Relaxed structures from a DFT study of the etch step NF3(g) → F (on 1 Ti) + NF2 (on 1 Ti) (NF3 breaking its N-F bond) on bare TiC(100)

They can include metastable forms and reference structures, such as a clean host or a free molecule. Learned potentials proposed many of the starting structures, and made any amorphous part.

A slab (C52F3NTi52, net moment 0.8 μB), relaxed in r2SCAN+rVV10 with the first 52 atoms held:
108
Lattice="11.0156 0 0 0 11.0156 0 0 0 22.5" pbc="T T F"
C 0 0 6
Ti 2.118 0.424 6
C 4.237 0.847 6
Ti 6.355 1.271 6
C 8.473 1.695 6
Ti 10.592 2.118 6
C 1.695 2.542 6
Ti 3.813 2.966 6
C 5.931 3.389 6
Ti 8.05 3.813 6
C 10.168 4.237 6
Ti 1.271 4.66 6
C 3.389 5.084 6
Ti 5.508 5.508 6
C 7.626 5.931 6
Ti 9.745 6.355 6
C 0.847 6.779 6
Ti 2.966 7.203 6
C 5.084 7.626 6
Ti 7.203 8.05 6
C 9.321 8.473 6
Ti 0.424 8.897 6
C 2.542 9.321 6
Ti 4.66 9.745 6
C 6.779 10.168 6
Ti 8.897 10.592 6
Ti 0 0 8.16
C 2.118 0.424 8.16
Ti 4.237 0.847 8.16
C 6.355 1.271 8.16
Ti 8.473 1.695 8.16
C 10.592 2.118 8.16
Ti 1.695 2.542 8.16
C 3.813 2.966 8.16
Ti 5.931 3.389 8.16
C 8.05 3.813 8.16
Ti 10.168 4.237 8.16
C 1.271 4.66 8.16
Ti 3.389 5.084 8.16
C 5.508 5.508 8.16
Ti 7.626 5.931 8.16
C 9.745 6.355 8.16
Ti 0.847 6.779 8.16
C 2.966 7.203 8.16
Ti 5.084 7.626 8.16
C 7.203 8.05 8.16
Ti 9.321 8.473 8.16
C 0.424 8.897 8.16
Ti 2.542 9.321 8.16
C 4.66 9.745 8.16
Ti 6.779 10.168 8.16
C 8.897 10.592 8.16
Ti 2.117 0.423 10.296
C 4.236 0.848 10.316
Ti 6.357 1.27 10.296
C 8.473 1.697 10.314
Ti 10.591 2.118 10.297
C 1.694 2.542 10.316
Ti 3.813 2.966 10.296
C 5.932 3.389 10.316
Ti 8.052 3.812 10.297
C 10.169 4.234 10.316
Ti 1.267 4.669 10.303
C 3.388 5.086 10.32
Ti 5.51 5.511 10.296
C 7.629 5.937 10.323
Ti 9.749 6.382 10.326
C 0.841 6.783 10.316
Ti 2.958 7.203 10.304
C 5.082 7.626 10.314
Ti 7.227 8.055 10.319
C 9.323 8.473 10.296
Ti 0.4 8.883 10.326
C 2.545 9.321 10.316
Ti 4.659 9.742 10.297
C 6.785 10.164 10.324
Ti 8.903 10.567 10.319
C 11.012 11.011 10.323
Ti 0.006 0.005 12.402
Ti 4.236 0.848 12.397
Ti 8.475 1.687 12.397
Ti 1.694 2.544 12.397
Ti 5.933 3.388 12.397
Ti 10.163 4.236 12.395
Ti 3.397 5.081 12.398
Ti 7.623 5.925 12.402
Ti 5.089 7.629 12.396
Ti 2.54 9.324 12.396
Ti 6.772 10.173 12.403
C 2.122 0.429 12.494
C 6.352 1.272 12.494
C 10.594 2.118 12.495
C 3.814 2.966 12.496
C 8.044 3.811 12.495
C 1.273 4.647 12.495
C 5.505 5.502 12.494
C 9.735 6.315 12.491
Ti 0.857 6.772 12.47
C 2.977 7.205 12.496
C 7.173 8.046 12.496
C 0.457 8.922 12.492
C 4.662 9.751 12.495
C 8.889 10.622 12.496
Ti 9.315 8.478 12.719
F 9.329 8.471 14.527
N 0.739 6.844 14.674
F 0.008 6.053 15.484
F 1.194 7.818 15.488

A slab (C52F3NTi52), relaxed in r2SCAN+rVV10 with the first 52 atoms held:
108
Lattice="11.0156 0 0 0 11.0156 0 0 0 22.5" pbc="T T F"
C 0 0 6
Ti 2.118 0.424 6
C 4.237 0.847 6
Ti 6.355 1.271 6
C 8.473 1.695 6
Ti 10.592 2.118 6
C 1.695 2.542 6
Ti 3.813 2.966 6
C 5.931 3.389 6
Ti 8.05 3.813 6
C 10.168 4.237 6
Ti 1.271 4.66 6
C 3.389 5.084 6
Ti 5.508 5.508 6
C 7.626 5.931 6
Ti 9.745 6.355 6
C 0.847 6.779 6
Ti 2.966 7.203 6
C 5.084 7.626 6
Ti 7.203 8.05 6
C 9.321 8.473 6
Ti 0.424 8.897 6
C 2.542 9.321 6
Ti 4.66 9.745 6
C 6.779 10.168 6
Ti 8.897 10.592 6
Ti 0 0 8.16
C 2.118 0.424 8.16
Ti 4.237 0.847 8.16
C 6.355 1.271 8.16
Ti 8.473 1.695 8.16
C 10.592 2.118 8.16
Ti 1.695 2.542 8.16
C 3.813 2.966 8.16
Ti 5.931 3.389 8.16
C 8.05 3.813 8.16
Ti 10.168 4.237 8.16
C 1.271 4.66 8.16
Ti 3.389 5.084 8.16
C 5.508 5.508 8.16
Ti 7.626 5.931 8.16
C 9.745 6.355 8.16
Ti 0.847 6.779 8.16
C 2.966 7.203 8.16
Ti 5.084 7.626 8.16
C 7.203 8.05 8.16
Ti 9.321 8.473 8.16
C 0.424 8.897 8.16
Ti 2.542 9.321 8.16
C 4.66 9.745 8.16
Ti 6.779 10.168 8.16
C 8.897 10.592 8.16
C 0 0 10.32
Ti 2.118 0.425 10.297
C 4.237 0.847 10.32
Ti 6.355 1.271 10.298
C 8.474 1.694 10.32
Ti 10.593 2.118 10.297
C 1.695 2.542 10.319
Ti 3.813 2.966 10.297
C 5.931 3.389 10.32
Ti 8.05 3.813 10.297
C 10.169 4.237 10.32
Ti 1.27 4.665 10.301
C 3.389 5.085 10.32
Ti 5.508 5.508 10.297
C 7.626 5.931 10.32
Ti 9.749 6.356 10.301
C 0.847 6.779 10.318
Ti 2.961 7.202 10.301
C 5.084 7.626 10.319
Ti 7.202 8.049 10.298
C 9.321 8.473 10.321
Ti 0.425 8.893 10.301
C 2.542 9.32 10.32
Ti 4.661 9.744 10.298
C 6.779 10.168 10.32
Ti 8.897 10.592 10.298
Ti 0 -0.001 12.398
Ti 4.237 0.848 12.399
Ti 8.473 1.694 12.399
Ti 1.695 2.543 12.398
Ti 5.932 3.389 12.399
Ti 10.166 4.234 12.397
Ti 3.391 5.083 12.397
Ti 7.627 5.931 12.398
Ti 0.846 6.78 12.429
Ti 5.083 7.626 12.399
Ti 9.318 8.476 12.398
Ti 2.544 9.324 12.397
Ti 6.779 10.168 12.4
C 2.119 0.424 12.502
C 6.355 1.271 12.502
C 10.592 2.119 12.502
C 3.814 2.966 12.502
C 8.05 3.812 12.501
C 1.273 4.656 12.504
C 5.508 5.507 12.502
C 9.739 6.352 12.501
C 2.97 7.203 12.504
C 7.203 8.05 12.503
C 0.424 8.903 12.501
C 4.66 9.745 12.502
C 8.897 10.592 12.503
N 0.682 6.888 14.942
F 10.626 7.6 15.432
F 0.554 5.691 15.605
F 1.737 7.471 15.605

A slab (C52F3NTi52), relaxed in r2SCAN+rVV10 with the first 52 atoms held:
108
Lattice="11.0156 0 0 0 11.0156 0 0 0 22.5" pbc="T T F"
C 0 0 6
Ti 2.118 0.424 6
C 4.237 0.847 6
Ti 6.355 1.271 6
C 8.473 1.695 6
Ti 10.592 2.118 6
C 1.695 2.542 6
Ti 3.813 2.966 6
C 5.931 3.389 6
Ti 8.05 3.813 6
C 10.168 4.237 6
Ti 1.271 4.66 6
C 3.389 5.084 6
Ti 5.508 5.508 6
C 7.626 5.931 6
Ti 9.745 6.355 6
C 0.847 6.779 6
Ti 2.966 7.203 6
C 5.084 7.626 6
Ti 7.203 8.05 6
C 9.321 8.473 6
Ti 0.424 8.897 6
C 2.542 9.321 6
Ti 4.66 9.745 6
C 6.779 10.168 6
Ti 8.897 10.592 6
Ti 0 0 8.16
C 2.118 0.424 8.16
Ti 4.237 0.847 8.16
C 6.355 1.271 8.16
Ti 8.473 1.695 8.16
C 10.592 2.118 8.16
Ti 1.695 2.542 8.16
C 3.813 2.966 8.16
Ti 5.931 3.389 8.16
C 8.05 3.813 8.16
Ti 10.168 4.237 8.16
C 1.271 4.66 8.16
Ti 3.389 5.084 8.16
C 5.508 5.508 8.16
Ti 7.626 5.931 8.16
C 9.745 6.355 8.16
Ti 0.847 6.779 8.16
C 2.966 7.203 8.16
Ti 5.084 7.626 8.16
C 7.203 8.05 8.16
Ti 9.321 8.473 8.16
C 0.424 8.897 8.16
Ti 2.542 9.321 8.16
C 4.66 9.745 8.16
Ti 6.779 10.168 8.16
C 8.897 10.592 8.16
C 0 0 10.319
Ti 2.119 0.424 10.298
C 4.237 0.848 10.32
Ti 6.355 1.271 10.298
C 8.473 1.695 10.32
Ti 10.592 2.119 10.298
C 1.695 2.542 10.32
Ti 3.813 2.966 10.298
C 5.932 3.389 10.32
Ti 8.049 3.812 10.297
C 10.168 4.236 10.319
Ti 1.271 4.662 10.299
C 3.389 5.085 10.321
Ti 5.508 5.508 10.298
C 7.625 5.931 10.319
Ti 9.745 6.356 10.3
C 0.848 6.779 10.321
Ti 2.965 7.202 10.299
C 5.084 7.626 10.32
Ti 7.203 8.05 10.299
C 9.32 8.474 10.32
Ti 0.423 8.896 10.3
C 2.542 9.321 10.32
Ti 4.661 9.745 10.298
C 6.779 10.168 10.321
Ti 8.897 10.591 10.299
Ti 0.001 0 12.397
Ti 4.237 0.847 12.399
Ti 8.474 1.694 12.399
Ti 1.694 2.543 12.4
Ti 5.932 3.39 12.399
Ti 10.167 4.237 12.397
Ti 3.39 5.084 12.4
Ti 7.627 5.931 12.397
Ti 0.847 6.779 12.407
Ti 5.084 7.626 12.4
Ti 9.321 8.473 12.404
Ti 2.542 9.322 12.397
Ti 6.779 10.168 12.4
C 2.118 0.424 12.502
C 6.355 1.271 12.502
C 10.592 2.118 12.501
C 3.813 2.966 12.502
C 8.049 3.812 12.502
C 1.27 4.66 12.505
C 5.507 5.507 12.502
C 9.741 6.351 12.492
C 2.967 7.204 12.504
C 7.203 8.049 12.505
C 0.425 8.9 12.497
C 4.661 9.745 12.502
C 8.898 10.593 12.504
F 0.5 6.964 15.197
F 9.723 8.174 15.256
N 0.042 8.202 15.657
F 10.939 7.958 17
